Relaxed structures from a DFT study of a Si dangling bond (backed by two Si and one O) near the interface of HfO2/SiO2 on Si(001)

They can include metastable forms and reference structures, such as a clean host or a free molecule. Learned potentials proposed many of the starting structures, and made any amorphous part.

A reaction's end (H6Hf33O130Si122), relaxed in r2SCAN:
291
Lattice="10.8885 0 0 0 10.8885 0 1.0762 -0.3654 37.9438" pbc="T T T"
O 2.872 2.706 0.125
H 5.747 0.015 0.183
O 8.285 8.139 0.178
Si 4.035 3.848 0.279
Si 4.025 9.312 0.346
Si 9.452 9.271 0.254
Si 1.593 1.73 0.402
Si 1.917 6.965 0.385
Si 7.197 6.968 0.477
Si 7.568 1.855 0.558
Si 9.222 3.621 0.599
H 5.574 0.083 0.907
Si 0.201 8.123 1.548
Si 2.816 0.029 1.575
Si 5.692 2.794 1.641
Si 8.488 0.035 1.703
Si 3.008 5.43 1.724
Si 5.6 8.177 1.698
Si 8.307 5.399 1.796
Si 0.114 2.763 1.851
Si 4.259 1.376 2.949
Si 9.761 6.796 3.017
Si 1.518 9.519 2.975
Si 7.015 9.563 3.011
Si 1.556 4.142 3.086
Si 4.326 6.796 3.106
Si 9.786 1.296 3.188
Si 6.925 4.112 3.154
Si 5.619 0.022 4.359
Si 2.927 2.724 4.376
Si 8.346 2.707 4.432
Si 0.205 5.485 4.442
Si 2.902 8.184 4.37
Si 8.378 8.173 4.366
Si 5.634 5.471 4.523
Si 0.256 10.83 4.481
Si 4.277 9.539 5.748
Si 1.602 1.361 5.786
Si 6.972 1.357 5.765
Si 4.247 4.077 5.794
Si 9.725 4.087 5.775
Si 1.562 6.844 5.777
Si 7.042 6.837 5.802
Si 9.725 9.499 5.785
Si 8.353 -0.003 7.106
Si 0.208 2.722 7.128
Si 5.632 2.725 7.129
Si 2.904 5.468 7.128
Si 5.649 8.191 7.134
Si 2.947 0.01 7.156
Si 8.382 5.449 7.158
Si 11.084 8.157 7.155
Si 4.309 1.376 8.518
Si 9.708 1.358 8.473
Si 1.555 4.111 8.488
Si 6.991 4.078 8.494
Si 4.285 6.806 8.49
Si 9.736 6.805 8.533
Si 1.562 9.524 8.495
Si 7.02 9.545 8.499
Si 11.049 -0.024 9.828
Si 2.949 2.781 9.834
Si 5.688 0.023 9.867
Si 8.341 2.705 9.851
Si 5.641 5.443 9.86
Si 11.091 5.44 9.882
Si 2.942 8.176 9.856
Si 8.36 8.175 9.876
Si 1.556 1.377 11.073
Si 9.677 4.082 11.197
Si 1.577 6.817 11.22
Si 6.982 6.813 11.224
Si 4.346 9.533 11.198
Si 7.021 1.357 11.288
Si 4.311 4.102 11.273
Si 9.699 9.534 11.268
Si 2.96 0.084 12.405
Si 11.055 2.653 12.435
Si 2.958 5.512 12.608
Si 8.333 5.458 12.58
Si 5.673 8.18 12.634
Si 11.103 8.172 12.583
Si 8.324 -0.041 12.7
Si 5.672 2.727 12.661
Si 1.523 4.038 13.715
Si 1.662 9.605 13.753
Si 4.273 1.309 13.936
Si 9.781 1.322 13.932
Si 9.727 6.813 13.939
Si 7.007 4.118 14.036
Si 4.247 6.917 14.052
Si 6.996 9.48 14.161
Si 2.619 2.516 15.072
Si 10.934 5.18 15.079
Si 0.553 0.183 15.173
Si 8.724 2.965 15.195
Si 3.273 8.771 15.229
Si 5.088 10.398 15.248
Si 5.844 5.765 15.318
Si 8.236 7.845 15.467
O 1.563 1.39 15.621
O 9.84 4.081 15.687
O 7.054 6.763 15.774
H 0.839 5.808 16.16
O 3.051 3.336 16.408
O 8.176 2.185 16.524
H 5.362 -0.056 16.648
O 11.193 10.247 16.575
O 5.1 5.414 16.726
O 2.484 8.65 16.697
O 8.906 8.102 16.955
Si 1.279 9.362 17.546
O 6.471 3.56 17.888
Si 7.853 2.724 18.016
Si 2.586 3.386 17.958
O 10.024 5.917 17.988
O 1.062 3.98 18.08
Si 5.306 4.655 18.128
Si 9.781 7.507 18.197
O 11.22 8.246 18.235
O 9.219 3.477 18.51
O 2.678 1.9 18.564
O 3.821 4.214 18.642
Si 10.496 4.501 18.648
O 1.96 10.263 18.705
O 7.435 1.516 18.98
O 5.942 5.58 19.297
Si 2.068 0.768 19.528
O 8.999 7.746 19.63
O 0.569 1.293 19.894
O 6.666 10.082 19.988
O 10.723 4.758 20.218
Si 7.532 0.556 20.262
O 9.13 0.271 20.435
Si 6.387 5.199 20.809
O 2.935 0.596 20.876
Si 10.39 1.046 21.056
O 7.832 4.542 21.081
Si 9.199 8.002 21.224
Hf 6 8.812 21.32
O 5.286 4.165 21.441
O 6.385 6.672 21.51
O 10.371 8.964 21.58
O 7.082 1.218 21.657
O 3.255 5.769 21.664
Hf 9.72 4.477 21.828
O 10.031 2.43 21.9
O 4.146 8.243 21.879
O 9.325 6.592 22.08
O 7.861 8.583 22.056
O 2.853 3.154 22.171
Si 3.891 4.377 22.195
O 1.549 7.706 22.152
O 11.04 0.291 22.337
Si 3.014 7.196 22.37
O 5.391 10.291 22.581
Hf 3.152 1.045 22.789
O 11.294 4.824 23.145
Hf 0.693 9.245 23.123
Hf 7.585 6.649 23.333
O 2.584 9.967 23.289
Hf 6.581 0.859 23.543
O 4.906 1.97 23.588
O 1.592 1.822 23.733
O 6.472 5.021 23.819
O 3.841 4.614 23.852
Hf 10.436 1.55 23.959
O 8.41 1.994 24.009
O 8.862 4.877 23.95
O 3.348 7.221 24.046
O 5.881 7.63 24.036
Hf 4.438 9.207 24.129
Hf 1.847 3.838 24.173
Hf 10.432 6.044 24.732
O 11.463 7.841 24.66
O 10.637 10.612 24.734
O 8.732 7.465 24.787
O 6.222 10.156 24.897
Hf 7.505 3.619 25.012
Hf 5.042 5.936 24.983
O 3.72 0.346 25.059
O 11.002 3.083 25.258
O 1.382 5.491 25.465
O 6.584 1.682 25.55
Hf 4.545 2.21 25.724
O 2.719 3.02 25.898
O 5.59 4.023 25.93
Hf 2.158 7.328 26.008
O 3.718 8.782 26.031
O 6.701 6.284 26.322
O 3.762 6.034 26.505
O 8.604 9.781 26.522
O 9.791 6.006 26.606
Hf 6.819 -0.236 26.762
O 1.459 0.784 26.848
Hf 8.3 7.598 26.783
Hf 10.524 10.428 26.788
O 7.998 3.769 26.904
O 1.285 9.13 26.868
Hf 3.023 10.483 26.906
O 9.928 1.461 27.033
Hf 0.943 2.724 27.156
O 4.695 0.898 27.354
O 6.498 8.825 27.563
Hf 6.512 4.927 27.891
O 9.977 7.958 28.015
O 1.945 6.912 28.068
O 7.27 1.141 28.194
O 10.394 3.924 28.197
O 2.245 3.803 28.316
Hf 8.88 2.507 28.374
O 4.908 3.675 28.453
Hf 3.382 5.484 28.489
O 8.026 6.184 28.545
Hf 9.959 5.866 28.746
O 5.227 6.399 28.846
O 2.78 9.725 28.867
O 10.625 10.344 28.873
Hf 0.839 8.523 28.975
Hf 5.601 1.887 29.205
O 0.935 1.876 29.343
O 7.302 3.48 29.401
Hf 5.767 8.338 29.396
O 5.411 10.491 29.663
O 3.733 1.512 29.898
O 11.072 6.95 30.11
Hf 2.366 2.98 30.194
O 9.288 1.896 30.268
O 2.915 5.125 30.377
O 7.383 8.216 30.374
Hf 3.607 10.367 30.526
Hf 10.906 0.503 30.58
O 9.54 4.685 30.721
O 4.41 8.479 30.902
O 0.932 9.372 30.883
O 5.854 2.513 31.237
Hf 7.933 3.258 31.389
O 1.948 0.864 31.604
O 1.06 3.703 31.636
Si 10.583 4.523 31.935
Si 7.714 8.412 31.944
O 3.506 3.388 32.07
O 7.074 4.939 32.069
Hf 11.168 7.883 32.138
O 9.176 7.85 32.201
O 9.886 0.1 32.268
O 2.398 7.225 32.266
O 7.467 9.959 32.324
Si 4.834 2.604 32.512
Hf 2.519 5.195 32.451
O 7.813 1.715 32.614
O 11.241 5.829 32.607
O 3.208 9.842 32.712
O 6.504 7.598 32.761
Si 8.415 0.259 32.917
O 4.261 1.121 32.881
O 4.726 5.95 32.944
Si 2.745 0.482 32.994
O 9.765 3.612 33.038
Hf 4.053 7.959 32.977
Si 6.377 5.945 33.089
O 5.447 3.312 33.849
O 11.194 8.736 33.928
O 1.92 0.789 34.311
O 2.422 5.19 34.411
O 8.28 0.098 34.544
O 7.189 5.839 34.501
Si 9.99 3.47 34.698
O 3.415 7.591 34.834
O 11.504 2.897 35.053
O 8.768 2.572 35.208
O 9.246 7.489 35.237
O 3.488 2.54 35.325
O 9.663 4.948 35.251
Si 1.951 1.97 35.434
Si 5.114 2.802 35.379
Si 2.422 6.432 35.445
Si 10.749 8.151 35.357
Si 7.833 1.286 35.542
O 6.212 1.582 35.542
Si 8.491 6.072 35.459
O 11.81 6.986 35.718
O 5.429 3.816 36.62
O 10.806 9.226 36.604
O 1.847 1.287 36.901
O 2.799 5.822 36.909
O 8.253 0.858 37.031
O 7.878 5.977 36.961
H 5.641 9.4 36.981
H 10.781 3.687 37.214
O 3.986 7.819 37.914

A reaction's end (H6Hf33O130Si122), relaxed in r2SCAN:
291
Lattice="10.8885 0 0 0 10.8885 0 1.0762 -0.3654 37.9438" pbc="T T T"
O 2.858 2.727 0.131
O 8.319 8.113 0.185
Si 9.465 9.266 0.25
Si 4.038 3.852 0.273
Si 1.593 1.733 0.406
Si 2.005 7.045 0.363
Si 4.103 9.382 0.416
Si 7.202 6.971 0.483
Si 7.516 1.798 0.555
Si 9.186 3.579 0.593
Si 0.245 8.146 1.531
Si 2.826 0.05 1.605
Si 5.678 2.778 1.641
Si 8.489 0.019 1.702
Si 3.033 5.462 1.707
Si 5.636 8.192 1.736
Si 0.105 2.765 1.843
Si 8.31 5.384 1.785
Si 4.274 1.376 2.965
Si 9.787 6.793 2.987
Si 1.531 9.529 2.99
Si 7.038 9.573 3.037
Si 6.93 4.102 3.148
Si 1.565 4.158 3.06
Si 4.345 6.801 3.12
Si 9.787 1.294 3.183
Si 5.632 0.026 4.375
Si 2.932 2.737 4.367
Si 8.352 2.705 4.431
Si 0.217 5.489 4.431
Si 2.915 8.188 4.378
Si 8.407 8.166 4.36
Si 5.648 5.465 4.526
Si 0.259 10.836 4.485
Si 1.61 1.371 5.781
Si 6.983 1.362 5.775
Si 4.253 4.08 5.795
Si 9.736 4.09 5.767
Si 1.57 6.845 5.776
Si 7.061 6.836 5.797
Si 4.288 9.541 5.756
Si 9.737 9.497 5.789
Si 8.364 -0.004 7.109
Si 0.217 2.727 7.126
Si 5.639 2.729 7.133
Si 2.912 5.471 7.129
Si 5.664 8.19 7.132
Si 2.954 0.017 7.154
Si 8.396 5.449 7.157
Si 0.207 8.159 7.158
Si 4.317 1.379 8.52
Si 9.719 1.36 8.473
Si 1.564 4.114 8.489
Si 7.001 4.082 8.494
Si 4.296 6.808 8.489
Si 9.746 6.807 8.534
Si 1.572 9.528 8.495
Si 7.029 9.546 8.501
Si 11.059 -0.021 9.828
Si 8.349 2.707 9.85
Si 2.957 2.784 9.835
Si 5.695 0.024 9.867
Si 5.651 5.446 9.861
Si 11.1 5.442 9.884
Si 2.953 8.18 9.855
Si 8.37 8.176 9.877
Si 1.564 1.38 11.074
Si 9.685 4.084 11.196
Si 1.586 6.82 11.219
Si 6.991 6.816 11.225
Si 4.355 9.536 11.199
Si 7.029 1.358 11.288
Si 4.319 4.104 11.274
Si 9.708 9.536 11.268
Si 2.968 0.086 12.406
Si 11.062 2.655 12.435
Si 2.966 5.514 12.608
Si 8.341 5.46 12.58
Si 5.681 8.182 12.634
Si 11.112 8.173 12.583
Si 8.331 -0.039 12.699
Si 5.679 2.728 12.661
Si 1.53 4.04 13.715
Si 1.67 9.607 13.753
Si 4.281 1.312 13.938
Si 9.787 1.324 13.932
Si 9.735 6.815 13.939
Si 7.014 4.12 14.036
Si 4.254 6.919 14.052
Si 7.003 9.482 14.161
Si 2.624 2.518 15.072
Si 10.94 5.182 15.08
Si 0.559 0.184 15.172
Si 8.73 2.967 15.195
Si 3.279 8.773 15.23
Si 5.095 10.4 15.249
Si 5.849 5.766 15.318
Si 8.241 7.847 15.467
O 1.569 1.391 15.62
O 9.847 4.083 15.687
O 7.06 6.764 15.773
H 0.845 5.809 16.161
O 3.053 3.339 16.409
O 8.179 2.187 16.522
H 5.37 -0.055 16.65
O 11.197 10.247 16.572
O 5.104 5.416 16.725
O 2.488 8.651 16.696
O 8.91 8.104 16.954
Si 1.282 9.362 17.545
O 6.472 3.559 17.886
Si 7.855 2.724 18.015
Si 2.587 3.388 17.958
O 10.026 5.918 17.987
O 1.063 3.983 18.081
Si 5.308 4.655 18.127
Si 9.783 7.509 18.198
O 11.223 8.247 18.235
O 9.219 3.478 18.509
O 2.678 1.902 18.564
O 3.822 4.216 18.642
Si 10.496 4.503 18.648
O 1.963 10.265 18.703
O 7.437 1.515 18.976
O 5.944 5.58 19.297
Si 2.068 0.77 19.527
O 9 7.746 19.629
O 0.567 1.294 19.891
O 6.666 10.081 19.985
O 10.722 4.76 20.219
Si 7.531 0.556 20.259
O 9.129 0.271 20.435
Si 6.385 5.197 20.811
O 2.934 0.596 20.875
Si 10.39 1.047 21.054
O 7.829 4.541 21.082
Si 9.196 8.002 21.223
Hf 5.997 8.812 21.316
O 5.282 4.165 21.441
O 6.381 6.672 21.511
O 10.366 8.965 21.581
O 7.079 1.22 21.652
O 3.252 5.768 21.663
Hf 9.717 4.478 21.829
O 10.03 2.431 21.899
O 4.144 8.242 21.879
O 9.321 6.593 22.079
O 1.546 7.706 22.15
O 7.857 8.582 22.054
O 2.847 3.154 22.17
Si 3.886 4.376 22.195
O 11.042 0.293 22.335
Si 3.011 7.195 22.369
O 5.389 10.29 22.577
Hf 3.146 1.046 22.789
O 11.29 4.826 23.146
Hf 0.69 9.244 23.122
Hf 7.581 6.649 23.333
O 2.581 9.966 23.286
Hf 6.576 0.861 23.538
O 4.9 1.971 23.583
O 1.587 1.824 23.736
O 6.468 5.021 23.82
O 3.837 4.612 23.852
Hf 10.432 1.552 23.957
O 8.406 1.995 24.007
O 8.858 4.876 23.95
O 3.344 7.219 24.044
O 5.878 7.629 24.038
Hf 4.435 9.205 24.125
Hf 1.842 3.839 24.175
Hf 10.427 6.043 24.735
O 11.458 7.839 24.658
O 10.63 10.612 24.73
O 8.726 7.463 24.789
O 6.218 10.158 24.891
Hf 7.5 3.619 25.012
Hf 5.038 5.936 24.984
O 3.714 0.347 25.054
O 10.995 3.084 25.258
O 6.578 1.683 25.546
O 1.377 5.491 25.466
Hf 4.539 2.212 25.719
O 2.713 3.021 25.9
O 5.584 4.023 25.93
Hf 2.154 7.327 26.007
O 3.712 8.783 26.026
O 6.695 6.284 26.326
O 3.758 6.035 26.506
O 8.6 9.777 26.523
O 9.786 6.004 26.609
Hf 6.817 -0.236 26.756
O 1.452 0.785 26.846
Hf 8.295 7.595 26.786
Hf 10.518 10.431 26.784
O 7.99 3.769 26.906
O 1.277 9.13 26.863
Hf 3.018 10.484 26.9
O 9.918 1.463 27.028
Hf 0.935 2.725 27.159
O 4.684 0.903 27.35
O 6.485 8.83 27.557
Hf 6.505 4.928 27.895
O 9.97 7.952 28.021
O 1.941 6.913 28.064
O 7.26 1.142 28.19
O 10.383 3.924 28.202
O 2.234 3.805 28.319
Hf 8.87 2.506 28.372
O 4.899 3.682 28.457
Hf 3.377 5.482 28.491
O 8.021 6.179 28.551
Hf 9.954 5.865 28.753
O 5.22 6.406 28.851
O 2.779 9.718 28.858
O 10.616 10.343 28.866
Hf 0.833 8.521 28.97
Hf 5.589 1.884 29.203
O 0.918 1.88 29.337
O 7.294 3.477 29.403
Hf 5.76 8.348 29.392
O 5.399 10.502 29.659
O 3.716 1.517 29.894
O 11.077 6.947 30.11
Hf 2.348 2.984 30.201
O 9.273 1.888 30.267
O 7.394 8.238 30.344
O 2.901 5.128 30.377
Hf 3.59 10.374 30.519
Hf 10.892 0.503 30.574
O 9.534 4.677 30.742
O 4.419 8.498 30.913
O 0.931 9.38 30.872
O 5.849 2.493 31.237
Hf 7.927 3.246 31.39
O 1.921 0.892 31.597
O 1.054 3.707 31.652
Si 7.727 8.408 31.916
Si 10.576 4.522 31.959
O 3.506 3.397 32.062
O 7.058 4.916 32.075
Hf 11.185 7.886 32.134
O 9.19 7.856 32.175
O 9.881 0.093 32.27
O 2.403 7.234 32.266
O 7.462 9.949 32.32
Si 4.822 2.598 32.506
Hf 2.521 5.209 32.456
O 7.811 1.708 32.626
O 11.237 5.833 32.62
O 6.526 7.578 32.721
O 3.15 9.846 32.676
Si 8.411 0.248 32.918
O 4.237 1.115 32.872
Si 2.715 0.487 32.981
O 4.721 5.969 32.952
Hf 4.067 7.988 32.984
O 9.758 3.607 33.063
Si 6.372 5.941 33.083
O 5.433 3.307 33.842
O 11.188 8.726 33.93
H 5.614 9.624 34.141
O 1.904 0.787 34.31
O 2.426 5.195 34.419
O 8.257 0.069 34.543
O 7.174 5.84 34.502
Si 9.973 3.449 34.723
H 5.169 9.378 34.695
O 3.388 7.617 34.825
O 11.497 2.892 35.071
O 8.777 2.518 35.248
O 9.239 7.475 35.234
O 3.477 2.536 35.325
O 9.626 4.921 35.281
Si 1.943 1.962 35.438
Si 5.104 2.794 35.37
Si 2.418 6.447 35.44
Si 10.741 8.139 35.356
O 6.19 1.564 35.518
Si 8.471 6.066 35.467
Si 7.806 1.247 35.553
O 11.798 6.971 35.726
O 5.434 3.802 36.612
O 10.799 9.222 36.598
O 1.853 1.27 36.903
O 2.85 5.884 36.905
O 7.85 6 36.968
O 8.155 0.786 37.052
H 10.747 3.639 37.209
H 5.834 9.594 37.154
O 4.102 7.881 37.869

A reaction's end (H6Hf33O130Si122), relaxed in r2SCAN:
291
Lattice="10.8885 0 0 0 10.8885 0 1.0762 -0.3654 37.9438" pbc="T T T"
O 2.857 2.729 0.132
O 8.318 8.113 0.185
Si 4.038 3.853 0.274
Si 9.464 9.267 0.25
Si 1.593 1.734 0.407
Si 2.004 7.046 0.363
Si 4.102 9.383 0.417
Si 7.201 6.971 0.483
Si 7.516 1.799 0.556
Si 9.186 3.58 0.593
Si 0.245 8.147 1.531
Si 2.825 0.051 1.605
Si 5.678 2.779 1.641
Si 8.488 0.02 1.702
Si 3.033 5.463 1.708
Si 5.636 8.193 1.736
Si 0.104 2.766 1.844
Si 8.309 5.385 1.785
Si 4.274 1.377 2.966
Si 9.786 6.795 2.987
Si 1.53 9.53 2.991
Si 7.037 9.575 3.037
Si 6.929 4.103 3.148
Si 1.564 4.159 3.061
Si 4.344 6.802 3.12
Si 9.786 1.295 3.184
Si 5.631 0.027 4.375
Si 2.931 2.739 4.367
Si 8.351 2.706 4.432
Si 0.216 5.491 4.431
Si 2.914 8.189 4.378
Si 8.406 8.167 4.36
Si 5.647 5.466 4.526
Si 0.258 10.837 4.486
Si 1.608 1.373 5.781
Si 6.982 1.364 5.775
Si 4.252 4.081 5.795
Si 9.735 4.092 5.768
Si 1.569 6.846 5.776
Si 7.059 6.837 5.797
Si 4.287 9.543 5.756
Si 9.735 9.499 5.789
Si 8.362 -0.002 7.109
Si 0.215 2.729 7.126
Si 5.638 2.731 7.133
Si 2.911 5.472 7.13
Si 5.663 8.191 7.132
Si 2.953 0.019 7.154
Si 8.394 5.45 7.157
Si 0.206 8.16 7.158
Si 4.315 1.38 8.52
Si 9.717 1.362 8.473
Si 1.562 4.116 8.489
Si 7 4.084 8.494
Si 4.295 6.81 8.489
Si 9.745 6.808 8.534
Si 1.571 9.53 8.496
Si 7.028 9.547 8.501
Si 11.057 -0.02 9.828
Si 8.348 2.708 9.85
Si 2.956 2.785 9.835
Si 5.694 0.026 9.867
Si 5.649 5.447 9.861
Si 11.098 5.444 9.884
Si 2.951 8.181 9.855
Si 8.368 8.178 9.877
Si 1.563 1.381 11.075
Si 9.683 4.085 11.197
Si 1.585 6.822 11.219
Si 6.989 6.817 11.225
Si 4.353 9.537 11.199
Si 7.027 1.36 11.288
Si 4.317 4.106 11.274
Si 9.706 9.537 11.268
Si 2.967 0.087 12.406
Si 11.061 2.657 12.435
Si 2.965 5.516 12.608
Si 8.34 5.462 12.58
Si 5.68 8.184 12.635
Si 11.11 8.175 12.583
Si 8.329 -0.038 12.699
Si 5.678 2.729 12.661
Si 1.529 4.042 13.715
Si 1.669 9.609 13.753
Si 4.279 1.313 13.938
Si 9.786 1.326 13.932
Si 9.734 6.816 13.939
Si 7.013 4.121 14.036
Si 4.253 6.92 14.052
Si 7.001 9.484 14.161
Si 2.623 2.519 15.072
Si 10.939 5.183 15.08
Si 0.558 0.185 15.173
Si 8.729 2.968 15.195
Si 3.278 8.774 15.23
Si 5.094 10.401 15.249
Si 5.848 5.767 15.318
Si 8.24 7.848 15.467
O 1.568 1.392 15.62
O 9.846 4.083 15.687
O 7.059 6.766 15.774
H 0.843 5.809 16.161
O 3.053 3.34 16.409
O 8.178 2.187 16.522
H 5.369 -0.053 16.65
O 11.196 10.248 16.573
O 5.104 5.416 16.725
O 2.487 8.651 16.696
O 8.909 8.105 16.955
Si 1.282 9.363 17.545
O 6.471 3.559 17.886
Si 7.854 2.724 18.015
Si 2.587 3.388 17.958
O 10.025 5.918 17.987
O 1.062 3.983 18.08
Si 5.308 4.655 18.127
Si 9.783 7.509 18.198
O 11.222 8.248 18.234
O 9.219 3.479 18.508
O 2.678 1.902 18.564
O 3.822 4.216 18.642
Si 10.496 4.503 18.648
O 1.963 10.265 18.703
O 7.437 1.514 18.976
O 5.944 5.579 19.297
Si 2.068 0.77 19.526
O 8.999 7.746 19.629
O 0.568 1.294 19.891
O 6.666 10.081 19.985
O 10.722 4.76 20.218
Si 7.532 0.555 20.259
O 9.129 0.271 20.434
Si 6.385 5.197 20.811
O 2.934 0.596 20.875
Si 10.39 1.046 21.054
O 7.829 4.541 21.082
Si 9.196 8.001 21.223
Hf 5.997 8.811 21.316
O 5.283 4.164 21.441
O 6.381 6.671 21.511
O 10.367 8.964 21.58
O 7.08 1.219 21.652
O 3.252 5.767 21.663
Hf 9.717 4.477 21.829
O 10.03 2.43 21.899
O 4.145 8.242 21.88
O 9.321 6.592 22.079
O 1.547 7.705 22.15
O 7.857 8.582 22.055
O 2.848 3.153 22.17
Si 3.887 4.375 22.195
O 11.042 0.292 22.335
Si 3.011 7.195 22.369
O 5.39 10.289 22.577
Hf 3.147 1.045 22.789
O 11.291 4.825 23.146
Hf 0.69 9.243 23.122
Hf 7.582 6.648 23.333
O 2.581 9.966 23.286
Hf 6.577 0.86 23.538
O 4.901 1.97 23.583
O 1.588 1.823 23.736
O 6.469 5.02 23.82
O 3.838 4.611 23.852
Hf 10.433 1.551 23.957
O 8.406 1.994 24.007
O 8.858 4.876 23.95
O 3.345 7.218 24.044
O 5.878 7.628 24.038
Hf 4.435 9.204 24.125
Hf 1.843 3.838 24.175
Hf 10.427 6.042 24.735
O 11.459 7.838 24.658
O 10.63 10.612 24.73
O 8.727 7.462 24.79
O 6.218 10.157 24.892
Hf 7.501 3.618 25.012
Hf 5.038 5.935 24.984
O 3.715 0.346 25.054
O 10.996 3.083 25.258
O 6.578 1.682 25.546
O 1.377 5.49 25.467
Hf 4.539 2.211 25.719
O 2.714 3.02 25.901
O 5.584 4.022 25.93
Hf 2.154 7.327 26.007
O 3.713 8.782 26.026
O 6.696 6.283 26.326
O 3.758 6.034 26.507
O 8.6 9.776 26.523
O 9.787 6.003 26.61
Hf 6.817 -0.237 26.756
O 1.453 0.784 26.847
Hf 8.296 7.594 26.786
Hf 10.519 10.431 26.785
O 7.991 3.768 26.906
O 1.277 9.129 26.864
Hf 3.018 10.483 26.901
O 9.919 1.462 27.029
Hf 0.936 2.724 27.159
O 4.685 0.902 27.35
O 6.486 8.829 27.557
Hf 6.505 4.926 27.895
O 9.97 7.951 28.022
O 1.942 6.912 28.065
O 7.261 1.141 28.19
O 10.384 3.923 28.202
O 2.235 3.804 28.319
Hf 8.87 2.505 28.372
O 4.9 3.681 28.458
Hf 3.377 5.481 28.492
O 8.022 6.178 28.551
Hf 9.955 5.864 28.753
O 5.221 6.404 28.851
O 2.779 9.717 28.859
O 10.617 10.342 28.867
Hf 0.834 8.52 28.97
Hf 5.59 1.883 29.203
O 0.919 1.879 29.338
O 7.295 3.477 29.404
Hf 5.761 8.347 29.392
O 5.4 10.5 29.659
O 3.717 1.515 29.895
O 11.077 6.946 30.11
Hf 2.349 2.982 30.201
O 9.274 1.887 30.268
O 7.394 8.235 30.346
O 2.901 5.127 30.378
Hf 3.591 10.372 30.52
Hf 10.893 0.502 30.574
O 9.535 4.676 30.743
O 4.42 8.497 30.913
O 0.931 9.378 30.873
O 5.85 2.492 31.237
Hf 7.928 3.245 31.391
O 1.922 0.891 31.598
O 1.055 3.706 31.653
Si 7.727 8.406 31.918
Si 10.577 4.521 31.96
O 3.506 3.396 32.063
O 7.058 4.915 32.075
Hf 11.185 7.884 32.135
O 9.19 7.854 32.176
O 9.881 0.092 32.27
O 2.403 7.233 32.267
O 7.462 9.948 32.32
Si 4.824 2.596 32.507
Hf 2.522 5.208 32.457
O 7.812 1.708 32.626
O 11.238 5.832 32.62
O 6.526 7.577 32.722
O 3.151 9.845 32.677
Si 8.412 0.247 32.919
O 4.238 1.114 32.872
Si 2.716 0.486 32.982
O 4.721 5.967 32.953
Hf 4.068 7.987 32.985
O 9.759 3.606 33.064
Si 6.373 5.94 33.083
O 5.434 3.306 33.843
O 11.189 8.725 33.931
H 5.611 9.623 34.158
O 1.906 0.787 34.311
O 2.425 5.194 34.421
O 8.258 0.068 34.544
O 7.175 5.839 34.502
Si 9.974 3.448 34.724
H 5.164 9.372 34.709
O 3.387 7.616 34.825
O 11.498 2.892 35.071
O 8.779 2.517 35.249
O 9.239 7.474 35.234
O 3.479 2.535 35.326
O 9.626 4.92 35.282
Si 1.944 1.962 35.439
Si 5.105 2.793 35.371
Si 2.417 6.445 35.44
Si 10.74 8.138 35.356
O 6.191 1.564 35.518
Si 8.472 6.065 35.467
Si 7.807 1.246 35.554
O 11.797 6.971 35.727
O 5.435 3.801 36.612
O 10.799 9.222 36.598
O 1.854 1.27 36.904
O 2.849 5.883 36.906
O 7.85 5.999 36.968
O 8.156 0.785 37.053
H 10.748 3.638 37.209
H 5.834 9.596 37.156
O 4.102 7.883 37.869
